Relaxed structures from a DFT study of an O vacancy in amorphous In-Ga-Zn oxide (In:Ga:Zn = 5:1:6)

They can include metastable forms and reference structures, such as a clean host or a free molecule. Learned potentials proposed many of the starting structures, and made any amorphous part.

A periodic cell (Ga6In30O89Zn36, charge +2), relaxed in r2SCAN:
161
Lattice="12.7801 0 0 0 12.7801 0 0 0 12.7801" pbc="T T T"
O 2.29 10.267 0.014
Zn 11.855 1.349 0.114
Zn 8.309 6.951 0.122
Zn 9.82 4.001 0.299
Zn 2.011 6.008 0.26
O 12.19 9.998 0.376
O 7.327 0.095 0.499
O 4.162 12.768 0.576
In 11.744 6.33 0.736
O 6.373 9.85 0.742
O 5.383 2.825 1.047
Zn 5.227 6.942 0.95
O 10.752 12.744 1.031
In 8.914 1.139 1.23
O 0.345 2.322 1.22
Zn 6.845 4.086 1.154
In 5.75 11.767 1.406
In 8.451 9.972 1.639
O 8.479 3.121 1.711
O 0.779 5.541 1.663
O 8.368 7.932 1.716
O 10.872 4.62 1.94
Zn 2.588 10.018 2.044
O 6.349 5.673 2.188
O 1.292 8.62 2.332
O 11.303 7.551 2.366
In 12.128 9.445 2.392
Zn 12.655 3.963 2.582
O 4.492 7.684 2.639
Zn 1.16 1.219 2.685
Ga 4.993 2.111 2.671
O 4.264 10.705 2.669
O 10.233 10.415 2.793
O 1.845 11.87 2.988
O 3.165 1.612 3.066
Zn 7.776 6.776 3.053
O 7.12 10.825 3.055
Zn 10.693 12.338 3.057
O 5.668 0.439 3.162
O 9.063 0.614 3.342
In 5.642 9.257 3.343
In 9.444 3.912 3.377
In 1.462 6.704 3.367
O 2.952 5.263 3.47
O 12.372 0.274 3.592
In 4.908 5.913 3.758
In 3.731 12.399 3.846
O 0.811 2.92 3.953
O 5.069 3.391 3.995
Ga 10.958 6.732 3.957
Zn 7.354 12.554 3.976
O 9.261 5.936 4.106
In 2.847 3.392 4.331
O 12.415 5.657 4.276
O 6.761 7.668 4.436
O 12.318 10.168 4.414
Ga 0.69 11.64 4.455
O 10.841 2.994 4.686
O 8.014 3.162 4.712
Zn 10.338 9.766 4.66
Zn 12.473 1.624 5.041
O 1.88 7.571 5.234
O 10.974 8.019 5.295
In 9.319 1.657 5.392
O 5.146 9.735 5.378
O 8.727 10.208 5.539
Zn 0.494 8.923 5.639
O 1.939 10.359 5.573
In 6.311 3.68 5.747
O 5.029 5.361 5.743
Zn 3.359 8.923 5.682
O 7.683 0.234 5.897
In 12.064 4.418 5.943
O 3.94 12.451 5.908
Zn 8.647 6.067 5.954
In 7.182 8.916 6.028
O 10.485 12.606 5.97
O 0.658 12.732 5.974
O 3.062 2.703 6.213
Ga 8.944 11.736 6.449
O 12.409 2.521 6.844
Zn 5.098 11.125 6.888
O 1.095 4.858 6.987
O 7.424 5.05 6.996
O 10.432 5.424 6.951
O 8.645 7.721 7.092
In 4.255 1.34 7.221
O 3.81 7.624 7.174
In 2.11 11.705 7.209
Zn 11.976 12.423 7.232
Zn 5.419 6.214 7.322
In 1.93 6.69 7.319
In 10.853 7.477 7.357
O 0.177 8.093 7.437
O 9.167 2.232 7.481
O 6 2.498 7.494
In 1.606 2.878 7.683
O 6.347 9.703 7.768
In 7.462 1.021 8.1
O 2.438 0.766 8.176
O 3.515 10.419 8.185
O 8.624 11.737 8.244
O 5.623 12.64 8.168
Zn 11.12 2.207 8.282
In 8.896 4.261 8.261
Zn 4.759 8.754 8.417
O 0.372 11.17 8.488
Zn 7.776 7.635 8.843
O 11.395 0.434 8.911
Zn 12.596 9.37 8.939
O 5.933 6.896 9.01
O 3.49 2.988 9.097
Zn 7.245 10.729 9.127
O 10.855 8.399 9.317
O 2.618 6.327 9.515
O 0.706 2.536 9.597
Zn 5.499 3.021 9.612
O 10.518 3.547 9.584
O 8.729 6.047 9.608
O 12.404 5.968 9.562
Zn 9.828 12.382 9.669
O 7.569 3.487 9.829
Zn 2.422 1.477 10.031
Zn 4.81 12.493 9.965
O 8.386 0.816 10.1
Zn 12.664 12.277 10.083
Zn 2.99 4.417 10.238
O 7.924 9.097 10.169
In 2.838 10.161 10.171
In 10.586 6.364 10.446
Zn 1.027 6.975 10.43
O 4.487 8.904 10.437
In 12.49 4.073 10.461
O 1.089 9.079 10.471
O 2.981 12.153 10.566
Zn 9.153 2.524 10.678
O 5.032 4.716 10.679
In 4.419 6.787 10.677
O 10.958 11.145 10.712
O 6.251 11.313 10.698
O 5.514 1.393 10.766
In 7.061 5.311 10.786
In 9.827 9.317 10.993
Zn 7.061 0.244 11.406
O 1.594 4.561 11.626
In 6.281 9.347 11.556
O 2.653 1.725 11.962
O 11.252 4.951 11.97
O 6.412 7.19 11.997
O 0.161 12.666 11.968
O 10.088 7.509 12.112
O 10.076 2.151 12.37
O 0.537 7.338 12.354
Ga 0.871 9.159 12.396
Zn 4.606 1.709 12.461
O 8.113 5.01 12.588
O 3.669 6.716 12.613
Ga 11.072 11.384 12.603
In 2.275 12.427 12.553
Zn 1.542 3.03 12.74
O 9.381 10.499 12.662

A periodic cell (Ga6In30O89Zn36, charge +2), relaxed in HSE06:
161
Lattice="12.7801 0 0 0 12.7801 0 0 0 12.7801" pbc="T T T"
O 2.259 10.283 0.049
Zn 11.875 1.294 0.099
Zn 8.331 6.95 0.105
Zn 9.848 3.986 0.316
Zn 2.03 6.012 0.255
O 12.173 10.001 0.393
O 7.324 0.104 0.504
O 4.175 12.748 0.57
In 11.784 6.309 0.745
O 6.363 9.851 0.714
Zn 5.249 6.96 0.941
O 10.731 12.716 1.008
O 5.4 2.813 1.069
In 8.911 1.137 1.229
O 0.356 2.299 1.207
Zn 6.871 4.068 1.182
In 5.752 11.75 1.406
O 8.508 3.111 1.728
O 0.801 5.543 1.673
O 8.365 7.902 1.711
In 8.416 9.926 1.654
O 10.893 4.609 1.95
Zn 2.562 10.036 2.055
O 6.354 5.658 2.193
O 11.309 7.524 2.358
O 1.284 8.616 2.388
In 12.121 9.417 2.396
Zn 12.678 3.937 2.559
Zn 1.15 1.196 2.687
Ga 4.998 2.1 2.686
O 4.528 7.659 2.65
O 4.26 10.699 2.677
O 10.222 10.391 2.768
O 7.103 10.815 3.042
O 1.847 11.879 3.025
Zn 10.687 12.322 3.042
O 3.175 1.603 3.071
Zn 7.763 6.774 3.068
O 5.664 0.427 3.165
O 9.069 0.608 3.329
In 9.464 3.902 3.385
In 1.445 6.691 3.392
In 5.615 9.257 3.382
O 2.92 5.24 3.509
O 12.36 0.258 3.597
In 4.878 5.85 3.701
In 3.736 12.395 3.843
O 0.816 2.892 3.941
O 5.061 3.381 4.009
Ga 10.951 6.715 3.951
Zn 7.364 12.553 3.96
O 9.262 5.916 4.105
In 2.837 3.356 4.33
O 12.407 5.652 4.296
O 6.834 7.773 4.421
O 12.3 10.172 4.398
Ga 0.676 11.639 4.471
Zn 10.321 9.752 4.638
O 10.834 2.999 4.71
O 8.014 3.151 4.695
Zn 12.46 1.626 5.041
O 1.848 7.571 5.242
O 10.957 8.009 5.28
In 9.31 1.668 5.402
O 5.109 9.728 5.388
Zn 0.471 8.927 5.629
O 8.752 10.23 5.563
O 1.899 10.369 5.601
In 6.338 3.691 5.747
O 5.137 5.408 5.679
Zn 3.321 8.937 5.703
O 7.694 0.242 5.889
O 3.924 12.47 5.897
In 12.055 4.429 5.964
Zn 8.661 6.062 5.965
In 7.211 8.947 6.037
O 10.486 12.646 5.991
O 0.648 12.738 5.982
O 3.063 2.734 6.227
Ga 8.957 11.764 6.454
O 12.418 2.541 6.848
Zn 5.078 11.137 6.876
O 1.078 4.874 7.01
O 7.467 5.016 6.999
O 10.449 5.442 6.971
O 8.641 7.723 7.094
In 4.252 1.35 7.204
O 3.751 7.62 7.183
In 2.099 11.726 7.214
Zn 11.978 12.435 7.249
Zn 5.339 6.26 7.281
In 1.884 6.706 7.321
In 10.834 7.494 7.345
O 0.15 8.096 7.433
O 9.161 2.233 7.49
O 5.996 2.494 7.471
In 1.608 2.901 7.685
O 6.339 9.73 7.737
In 7.457 1.029 8.098
O 2.453 0.779 8.174
O 3.494 10.409 8.157
O 8.626 11.75 8.242
O 5.62 12.662 8.15
Zn 11.128 2.212 8.285
In 8.896 4.251 8.281
Zn 4.768 8.753 8.401
O 0.366 11.174 8.495
Zn 7.757 7.602 8.841
O 11.398 0.442 8.93
O 5.887 6.958 8.948
Zn 12.592 9.37 8.934
O 3.487 3.018 9.095
Zn 7.245 10.728 9.105
O 10.842 8.407 9.296
O 2.624 6.346 9.539
O 0.716 2.583 9.591
Zn 5.495 3.027 9.608
O 10.529 3.556 9.588
O 8.718 6.037 9.631
O 12.403 5.99 9.597
Zn 9.826 12.392 9.665
O 7.581 3.486 9.841
Zn 2.431 1.511 10.023
Zn 4.831 12.499 9.956
O 8.382 0.82 10.094
O 7.909 9.095 10.143
In 2.839 10.147 10.13
Zn 12.651 12.266 10.102
Zn 2.989 4.447 10.239
In 10.579 6.361 10.445
O 4.484 8.915 10.439
In 12.498 4.098 10.464
Zn 1.037 6.987 10.457
O 1.09 9.099 10.475
O 3.011 12.117 10.544
O 5.065 4.748 10.644
Zn 9.17 2.511 10.679
In 4.445 6.801 10.668
O 6.267 11.313 10.682
O 5.524 1.398 10.763
In 7.084 5.277 10.827
O 10.922 11.147 10.754
In 9.8 9.304 10.956
Zn 7.066 0.237 11.404
In 6.285 9.357 11.538
O 1.591 4.551 11.643
O 2.699 1.722 11.945
O 0.247 12.712 11.937
O 11.261 4.966 11.976
O 6.431 7.192 11.969
O 10.083 7.522 12.074
O 10.083 2.14 12.382
O 0.553 7.361 12.377
Ga 0.855 9.188 12.391
Zn 4.637 1.695 12.473
In 2.313 12.421 12.508
O 8.131 4.997 12.607
O 3.702 6.689 12.599
Ga 10.965 11.31 12.642
Zn 1.568 2.994 12.731
O 9.315 10.427 12.659

A periodic cell (Ga6In30O89Zn36, charge +2), relaxed in r2SCAN:
161
Lattice="12.7801 0 0 0 12.7801 0 0 0 12.7801" pbc="T T T"
Zn 11.726 1.514 0.236
Zn 1.948 6.162 0.192
Zn 8.23 6.947 0.209
O 5.14 9.71 0.178
Zn 9.754 3.946 0.28
O 2.009 10.298 0.256
O 7.153 0.067 0.371
O 11.992 9.959 0.353
O 4.057 12.761 0.644
Zn 5.006 7.645 0.662
In 11.662 6.255 0.763
O 10.758 12.682 1.019
O 5.387 2.776 1.101
In 8.793 1.008 1.159
O 0.333 2.347 1.217
Zn 6.868 4.017 1.235
In 5.635 11.605 1.263
O 8.549 3.007 1.662
O 0.823 5.576 1.673
O 7.888 7.955 1.8
In 8.718 9.826 1.811
O 10.845 4.622 1.974
Zn 2.498 10.002 2.205
O 1.299 8.499 2.341
O 11.152 7.566 2.351
In 12.181 9.371 2.429
O 4.621 7.494 2.514
Zn 1.196 1.349 2.703
Ga 5.024 1.997 2.707
Zn 12.642 4.057 2.655
O 4.241 10.585 2.686
O 7.027 10.688 2.678
O 6.805 5.174 2.778
O 10.38 10.404 2.905
O 3.143 1.557 3.043
O 5.68 0.293 3.107
O 1.83 11.733 3.137
Zn 10.693 12.384 3.087
O 8.969 0.444 3.217
Zn 7.871 6.718 3.208
In 5.674 9.115 3.282
In 9.316 3.94 3.371
In 1.579 6.654 3.42
O 12.381 0.41 3.64
O 3.062 5.24 3.551
In 5.075 5.798 3.756
In 3.751 12.355 3.786
O 0.836 2.958 3.927
Ga 11.048 6.708 3.965
Zn 7.345 12.298 3.959
O 5.025 3.142 4.132
O 9.382 5.937 4.208
O 12.524 5.659 4.298
In 2.885 3.354 4.39
O 12.563 10.109 4.408
Ga 0.548 11.786 4.447
O 6.692 7.573 4.5
O 7.94 2.977 4.591
O 10.76 3.097 4.729
Zn 10.475 9.816 4.897
Zn 12.316 1.843 5.006
O 5.168 9.707 5.232
O 8.528 10.276 5.154
In 9.246 1.556 5.309
O 1.974 7.73 5.266
O 11.185 7.989 5.294
In 6.396 3.624 5.748
Zn 0.338 8.71 5.66
O 7.707 0.072 5.848
O 5.05 5.224 5.763
Zn 3.58 8.727 5.784
O 3.843 12.417 5.834
O 10.498 12.676 5.769
In 7.179 8.928 5.988
In 12.016 4.572 6.096
Zn 8.842 6.116 6.075
O 2.85 2.474 6.209
O 0.686 12.243 6.18
Ga 9.137 11.53 6.401
Zn 5.063 11.102 6.702
O 12.421 2.583 6.84
O 7.533 5.023 6.942
O 10.72 10.218 6.892
O 1.141 4.903 6.998
In 4.261 1.273 7.114
O 10.495 5.599 7.115
O 8.669 7.821 7.084
O 3.977 7.403 7.247
Zn 5.528 6.077 7.343
O 3.313 10.065 7.334
Zn 11.818 11.847 7.263
O 9.074 2.237 7.385
In 1.986 6.716 7.447
O 5.973 2.438 7.503
In 10.794 8.092 7.458
O 0.318 8.197 7.567
In 2.106 11.669 7.584
In 1.578 2.939 7.746
O 6.239 9.646 7.684
In 7.439 0.868 7.948
Zn 10.963 2.042 8.048
O 8.585 11.728 8.15
O 5.542 12.53 8.073
In 8.951 4.259 8.288
O 2.68 0.674 8.421
Zn 4.524 8.915 8.363
O 11.273 0.314 8.751
Zn 7.818 7.508 8.826
O 0.448 11.291 8.816
O 3.397 3.177 9.013
Zn 7.261 10.616 8.977
O 6.143 6.528 9.091
Zn 0.128 9.436 9.158
O 10.556 3.366 9.505
O 2.661 6.332 9.524
Zn 5.534 3.01 9.585
O 12.516 5.819 9.645
O 11.088 8.408 9.585
Zn 9.76 12.3 9.64
O 0.675 2.259 9.69
O 8.845 5.993 9.665
O 7.557 3.487 9.838
Zn 0.056 0.185 9.875
Zn 4.756 12.301 9.883
O 8.319 0.801 9.987
O 8.088 9.044 9.969
Zn 2.697 1.659 10.07
O 4.774 8.84 10.232
Zn 3.017 4.49 10.324
Zn 1.063 6.966 10.448
In 12.436 3.914 10.467
In 10.702 6.385 10.463
In 4.541 6.771 10.538
Zn 9.14 2.442 10.593
O 1.363 8.985 10.65
O 6.351 11.281 10.566
O 5.322 1.337 10.677
O 3.173 11.581 10.7
O 4.995 4.667 10.823
In 7.09 5.288 10.807
O 10.63 11.183 10.949
In 9.832 9.271 11.147
Zn 6.994 0.231 11.258
In 6.643 9.388 11.518
In 3.408 9.659 11.527
O 1.619 4.573 11.679
O 0.147 12.762 11.906
O 2.668 1.712 11.962
O 11.216 4.831 11.97
O 6.4 7.217 12
O 10.045 7.401 12.225
O 10 2.067 12.321
O 3.389 7.299 12.32
O 0.328 7.301 12.365
Ga 0.685 9.106 12.388
In 2.28 12.423 12.407
Zn 4.667 1.646 12.5
Ga 11.509 11.635 12.473
O 8.446 9.958 12.579
O 8.044 5 12.671
Zn 1.566 3.041 12.767

A periodic cell (Ga6In30O89Zn36, charge +2), relaxed in HSE06:
161
Lattice="12.7801 0 0 0 12.7801 0 0 0 12.7801" pbc="T T T"
Zn 1.96 6.145 0.201
Zn 8.245 6.95 0.184
O 5.156 9.712 0.171
Zn 11.711 1.505 0.253
Zn 9.742 3.96 0.281
O 2.024 10.274 0.264
O 7.153 0.065 0.365
O 12.02 9.965 0.372
Zn 5.021 7.652 0.659
O 4.05 12.749 0.651
In 11.685 6.242 0.765
O 10.742 12.679 0.998
O 5.373 2.764 1.122
In 8.773 1.025 1.151
O 0.332 2.344 1.211
Zn 6.855 4.02 1.246
In 5.633 11.605 1.26
O 8.54 3.018 1.676
O 0.834 5.571 1.691
O 7.962 7.921 1.8
In 8.706 9.81 1.796
O 10.851 4.617 1.966
Zn 2.497 9.989 2.219
O 11.181 7.545 2.35
O 1.292 8.488 2.388
In 12.176 9.353 2.43
O 4.64 7.517 2.52
Zn 12.653 4.049 2.648
Zn 1.188 1.359 2.71
Ga 5.011 1.984 2.723
O 4.248 10.588 2.683
O 7.028 10.677 2.663
O 6.729 5.188 2.771
O 10.371 10.39 2.876
O 5.673 0.281 3.101
O 3.134 1.543 3.055
Zn 10.691 12.381 3.054
O 8.976 0.459 3.195
Zn 7.836 6.697 3.212
O 1.845 11.702 3.171
In 5.669 9.136 3.3
In 9.346 3.928 3.369
In 1.559 6.637 3.446
O 12.389 0.39 3.637
O 3.045 5.225 3.593
In 5.037 5.827 3.755
In 3.753 12.346 3.785
O 0.845 2.957 3.936
Zn 7.355 12.321 3.937
Ga 11.028 6.708 3.967
O 5.009 3.068 4.193
O 9.373 5.922 4.198
O 12.502 5.663 4.309
In 2.889 3.326 4.415
O 12.542 10.108 4.399
Ga 0.548 11.772 4.45
O 6.709 7.618 4.498
O 7.963 3.014 4.607
O 10.768 3.074 4.71
Zn 10.468 9.825 4.879
Zn 12.322 1.835 5.007
O 5.162 9.71 5.237
O 8.536 10.294 5.17
In 9.247 1.577 5.315
O 1.961 7.729 5.272
O 11.159 7.987 5.303
Zn 0.32 8.698 5.648
In 6.402 3.635 5.747
O 5.077 5.239 5.738
O 7.729 0.095 5.831
Zn 3.571 8.732 5.799
O 3.853 12.435 5.822
O 10.504 12.713 5.776
In 7.2 8.941 5.986
In 11.998 4.567 6.084
Zn 8.851 6.102 6.084
O 2.817 2.454 6.243
O 0.707 12.232 6.18
Ga 9.145 11.564 6.392
Zn 5.062 11.105 6.691
O 12.43 2.607 6.839
O 10.729 10.254 6.875
O 1.113 4.956 6.989
O 7.526 5.02 6.953
In 4.275 1.272 7.103
O 10.464 5.502 7.107
O 8.686 7.823 7.082
Zn 5.522 6.083 7.337
O 3.956 7.399 7.253
O 3.316 10.078 7.335
Zn 11.831 11.874 7.258
O 9.076 2.236 7.391
O 5.969 2.437 7.495
In 1.969 6.748 7.455
In 10.774 8.185 7.459
O 0.308 8.214 7.567
In 2.117 11.678 7.585
In 1.566 3.042 7.741
O 6.248 9.617 7.672
In 7.451 0.873 7.939
O 5.601 12.52 8.039
Zn 10.975 2.047 8.053
O 8.588 11.732 8.137
In 8.954 4.254 8.285
Zn 4.528 8.916 8.358
O 2.881 0.548 8.518
O 11.274 0.316 8.759
Zn 7.821 7.513 8.827
O 0.466 11.301 8.809
O 3.345 3.199 8.997
Zn 7.232 10.642 8.953
O 6.142 6.533 9.09
Zn 0.149 9.445 9.16
O 10.559 3.36 9.515
O 2.661 6.346 9.526
Zn 5.555 3.003 9.596
O 11.068 8.417 9.567
Zn 9.755 12.296 9.635
O 0.67 2.284 9.659
O 12.508 5.827 9.664
O 8.85 5.993 9.665
O 7.566 3.5 9.838
Zn 4.711 12.332 9.832
Zn 0.035 0.154 9.896
O 8.313 0.796 9.985
O 8.079 9.063 9.956
Zn 2.658 1.69 10.05
O 4.758 8.828 10.232
Zn 3.02 4.511 10.325
In 12.424 3.926 10.462
In 10.698 6.395 10.455
In 4.55 6.773 10.536
Zn 1.067 6.962 10.467
O 6.315 11.277 10.546
Zn 9.139 2.433 10.589
O 5.319 1.343 10.68
O 1.35 8.979 10.661
O 3.185 11.541 10.732
O 5.002 4.675 10.802
In 7.095 5.295 10.794
O 10.623 11.173 10.96
In 9.811 9.272 11.129
Zn 6.97 0.212 11.242
In 6.637 9.398 11.498
In 3.424 9.645 11.544
O 1.617 4.558 11.685
O 0.152 12.74 11.911
O 2.657 1.683 11.95
O 11.22 4.844 11.968
O 6.412 7.227 11.983
O 10.061 7.416 12.197
O 9.984 2.08 12.338
O 3.409 7.279 12.321
O 0.35 7.297 12.392
Ga 0.694 9.101 12.397
In 2.296 12.4 12.394
Zn 4.657 1.632 12.506
Ga 11.51 11.621 12.478
O 8.434 9.933 12.571
O 8.028 4.999 12.658
Zn 1.58 3.018 12.763

A periodic cell (Ga6In30O89Zn36, charge +2), relaxed in r2SCAN:
161
Lattice="12.7801 0 0 0 12.7801 0 0 0 12.7801" pbc="T T T"
Zn 1.557 3.022 0.008
Zn 1.774 6.025 0.025
O 7.993 5.058 0.064
Zn 11.836 1.415 0.217
Zn 8.087 7.042 0.328
O 12.126 9.906 0.332
O 2.169 10.229 0.254
O 7.331 0.112 0.445
Zn 9.747 3.974 0.371
Zn 4.752 7.461 0.582
In 11.648 6.272 0.829
O 5.397 9.646 0.79
O 4.172 12.703 0.817
O 10.806 12.623 0.989
In 8.974 1.033 1.237
O 5.334 2.786 1.225
O 0.338 2.344 1.278
In 5.867 11.696 1.3
Zn 6.865 3.964 1.363
O 0.745 5.451 1.616
O 8.531 2.986 1.735
In 8.688 9.86 1.807
O 10.778 4.622 2.007
O 7.748 8.011 1.968
O 1.27 8.427 2.245
Zn 2.564 9.882 2.218
O 11.131 7.548 2.422
In 12.151 9.361 2.386
O 4.651 7.268 2.455
Zn 1.148 1.259 2.743
Zn 12.562 3.948 2.68
Ga 4.918 1.955 2.796
O 10.341 10.384 2.81
O 7.065 10.769 2.85
O 6.866 5.151 2.906
In 5.792 8.965 2.903
O 1.943 11.678 3.007
Zn 10.769 12.273 3.073
O 5.618 0.248 3.191
O 3.101 1.467 3.195
O 9.076 0.471 3.307
In 1.439 6.577 3.334
In 9.279 3.997 3.421
Zn 7.746 6.767 3.419
O 2.899 5.117 3.518
O 12.461 0.214 3.598
In 4.925 5.51 3.581
O 4.051 9.984 3.665
In 3.76 12.202 3.909
Zn 7.368 12.456 3.948
O 0.742 2.856 4.036
O 4.977 3.213 4.139
Ga 11.039 6.737 4.058
O 12.429 5.546 4.242
O 9.336 5.994 4.276
O 12.44 10.106 4.321
In 2.766 3.278 4.44
Ga 0.753 11.581 4.49
O 6.626 7.922 4.595
O 7.924 3.034 4.681
O 10.78 3.049 4.699
Zn 12.431 1.529 5.143
O 1.714 7.583 5.163
Zn 3.205 8.956 5.249
Zn 10.724 9.815 5.215
In 9.298 1.65 5.334
O 8.88 10.294 5.352
O 11.208 7.906 5.456
O 5.089 5.35 5.657
O 1.905 10.386 5.68
In 6.379 3.725 5.822
O 7.626 0.183 5.864
O 10.462 12.713 5.891
In 12.071 4.387 5.992
Zn 0.424 8.984 5.954
O 4.007 12.491 5.953
O 0.589 12.659 6.044
In 7.567 8.913 6.075
Zn 8.891 6.022 6.153
O 2.992 2.682 6.335
Ga 8.964 11.769 6.401
O 3.845 7.868 6.814
O 12.393 2.497 6.908
O 1.146 4.799 6.988
Zn 5.372 6.486 7.03
Zn 5.155 11.381 7.007
O 7.56 5.034 7.057
O 10.561 5.441 7.126
In 2.072 6.65 7.125
O 11.615 10.041 7.109
O 8.835 7.731 7.211
Zn 11.846 11.98 7.151
In 4.274 1.44 7.316
In 2.124 11.772 7.259
O 6.332 9.926 7.386
O 9.139 2.235 7.45
O 6.028 2.576 7.585
In 11.067 7.545 7.568
In 1.544 2.814 7.812
O 0.442 7.932 7.795
In 7.499 1.037 8.099
Zn 11.015 1.991 8.188
Zn 4.757 8.91 8.25
O 3.654 10.587 8.158
O 8.615 11.734 8.191
O 5.638 0.018 8.289
O 2.485 0.787 8.289
In 8.96 4.24 8.398
O 5.861 7.182 8.695
O 11.424 0.212 8.789
Zn 7.794 7.49 8.876
Zn 12.509 9.631 8.95
Zn 7.245 10.654 9.035
O 0.895 11.229 8.993
O 3.476 2.998 9.206
O 2.674 6.336 9.284
O 10.563 3.336 9.58
O 12.328 5.836 9.604
O 10.914 8.366 9.584
Zn 5.543 3.062 9.672
Zn 9.858 12.27 9.653
O 0.655 2.236 9.774
O 8.739 6.002 9.77
Zn 0.245 0.131 9.893
Zn 0.939 7.117 9.92
O 7.615 3.471 9.981
O 7.867 9.066 10.008
In 2.701 10.243 10.012
O 8.454 0.792 10.058
Zn 4.863 12.475 10.063
Zn 2.629 1.488 10.197
Zn 3.005 4.557 10.187
O 4.495 9.053 10.32
In 4.444 6.944 10.423
In 12.426 3.959 10.497
O 5.085 4.872 10.534
O 1.131 8.988 10.543
In 10.627 6.438 10.632
Zn 9.197 2.453 10.734
O 6.348 11.337 10.663
O 3.099 12.14 10.729
O 5.506 1.438 10.883
In 7.093 5.27 10.988
O 10.63 11.094 10.964
In 9.641 9.274 11.151
Zn 7.124 0.28 11.344
O 1.56 4.451 11.543
In 6.347 9.434 11.623
O 0.195 12.707 11.946
O 11.165 4.872 12.016
O 6.309 7.249 11.956
O 2.682 1.643 12.157
O 3.355 6.891 12.239
O 0.268 7.271 12.33
O 9.891 7.468 12.326
O 10.093 2.111 12.421
Ga 0.882 9.009 12.428
Ga 11.582 11.535 12.467
Zn 4.639 1.648 12.609
O 8.262 9.931 12.601
In 2.342 12.312 12.677

A periodic cell (Ga6In30O89Zn36, charge +2), relaxed in HSE06:
161
Lattice="12.7801 0 0 0 12.7801 0 0 0 12.7801" pbc="T T T"
Zn 1.577 2.982 0.004
O 8.003 5.054 0.055
Zn 1.848 5.993 0.095
Zn 11.833 1.394 0.221
Zn 8.127 7.046 0.308
O 12.14 9.903 0.348
O 2.169 10.245 0.304
O 7.347 0.1 0.44
Zn 9.763 3.98 0.379
Zn 4.812 7.439 0.583
In 11.696 6.255 0.8
O 5.433 9.66 0.781
O 4.186 12.68 0.793
O 10.794 12.614 0.972
In 8.97 1.041 1.232
O 5.351 2.764 1.233
O 0.347 2.321 1.266
In 5.877 11.701 1.296
Zn 6.881 3.959 1.379
O 0.762 5.464 1.643
O 8.555 2.991 1.749
In 8.668 9.85 1.794
O 10.811 4.614 2.007
O 7.768 7.997 1.955
O 1.256 8.427 2.291
Zn 2.539 9.891 2.267
O 11.155 7.513 2.384
In 12.133 9.339 2.391
O 4.654 7.284 2.457
Zn 12.588 3.943 2.683
Zn 1.148 1.25 2.751
Ga 4.926 1.952 2.807
O 10.326 10.366 2.785
O 7.063 10.768 2.833
O 6.804 5.167 2.883
In 5.78 8.979 2.899
O 1.949 11.7 3.047
Zn 10.765 12.266 3.05
O 5.613 0.238 3.189
O 3.114 1.468 3.194
O 9.078 0.476 3.289
In 9.334 3.97 3.426
In 1.425 6.574 3.376
Zn 7.721 6.753 3.406
O 2.891 5.118 3.541
O 12.449 0.215 3.605
In 4.901 5.525 3.581
O 4.052 9.99 3.686
In 3.766 12.208 3.919
Zn 7.379 12.461 3.939
O 0.763 2.847 4.025
Ga 11.017 6.716 4.023
O 4.978 3.2 4.154
O 12.416 5.548 4.267
O 9.323 5.966 4.25
O 12.425 10.123 4.305
In 2.778 3.267 4.436
Ga 0.737 11.595 4.5
O 6.636 7.958 4.569
O 7.946 3.045 4.672
O 10.788 3.046 4.734
Zn 12.426 1.552 5.144
O 1.702 7.574 5.184
Zn 10.69 9.834 5.173
Zn 3.171 8.956 5.274
O 8.846 10.325 5.346
In 9.291 1.658 5.352
O 11.141 7.922 5.39
O 5.152 5.364 5.631
O 1.88 10.398 5.69
In 6.401 3.728 5.809
O 7.629 0.201 5.86
Zn 0.398 8.991 5.91
O 10.447 12.73 5.902
In 12.072 4.426 6.038
O 4.001 12.502 5.951
Zn 8.909 6.016 6.145
In 7.554 8.936 6.052
O 0.571 12.66 6.055
O 2.985 2.696 6.336
Ga 8.957 11.785 6.406
O 12.406 2.53 6.916
O 3.789 7.854 6.854
O 1.14 4.822 7.03
O 7.602 4.996 7.044
Zn 5.294 6.495 7.026
Zn 5.143 11.394 7.024
O 10.578 5.497 7.137
O 11.52 10.038 7.099
In 1.994 6.692 7.206
O 8.793 7.742 7.182
Zn 11.828 11.969 7.154
In 4.27 1.45 7.296
In 2.118 11.791 7.252
O 6.318 9.921 7.37
O 9.137 2.229 7.464
In 11.009 7.642 7.511
O 6.023 2.571 7.561
O 0.379 7.984 7.724
In 1.553 2.836 7.814
In 7.494 1.042 8.101
O 3.639 10.582 8.136
Zn 11.029 1.996 8.188
O 8.597 11.744 8.188
O 5.635 0.037 8.283
O 2.498 0.799 8.28
Zn 4.756 8.906 8.251
In 8.954 4.229 8.403
O 5.842 7.169 8.688
O 11.417 0.214 8.795
Zn 7.775 7.479 8.861
Zn 12.535 9.588 8.92
Zn 7.241 10.644 9.023
O 0.888 11.214 8.958
O 3.464 3.026 9.201
O 2.656 6.365 9.348
O 10.57 3.356 9.575
O 10.891 8.347 9.56
Zn 9.852 12.264 9.65
Zn 5.54 3.064 9.665
O 12.369 5.845 9.661
O 0.654 2.255 9.772
O 8.723 5.994 9.763
Zn 0.231 0.101 9.894
O 7.621 3.47 9.981
O 7.864 9.061 9.994
In 2.701 10.232 9.975
O 8.45 0.792 10.054
Zn 4.864 12.473 10.059
Zn 2.626 1.512 10.182
Zn 3.015 4.573 10.214
Zn 0.974 7.066 10.186
O 4.486 9.047 10.314
In 4.466 6.946 10.429
In 12.438 3.964 10.5
O 5.108 4.878 10.53
In 10.614 6.417 10.584
O 1.138 9.018 10.566
Zn 9.212 2.444 10.722
O 6.346 11.326 10.655
O 3.095 12.109 10.705
O 5.501 1.434 10.877
In 7.105 5.253 10.993
O 10.608 11.08 10.975
In 9.639 9.255 11.122
Zn 7.12 0.271 11.336
O 1.57 4.44 11.576
In 6.362 9.435 11.618
O 6.332 7.256 11.94
O 0.192 12.68 11.939
O 11.177 4.883 12.01
O 2.692 1.609 12.141
O 3.415 6.836 12.255
O 0.365 7.27 12.334
O 9.924 7.46 12.277
O 10.09 2.115 12.427
Ga 0.9 9.041 12.451
Ga 11.575 11.518 12.464
Zn 4.649 1.635 12.614
O 8.278 9.89 12.589
In 2.371 12.291 12.645
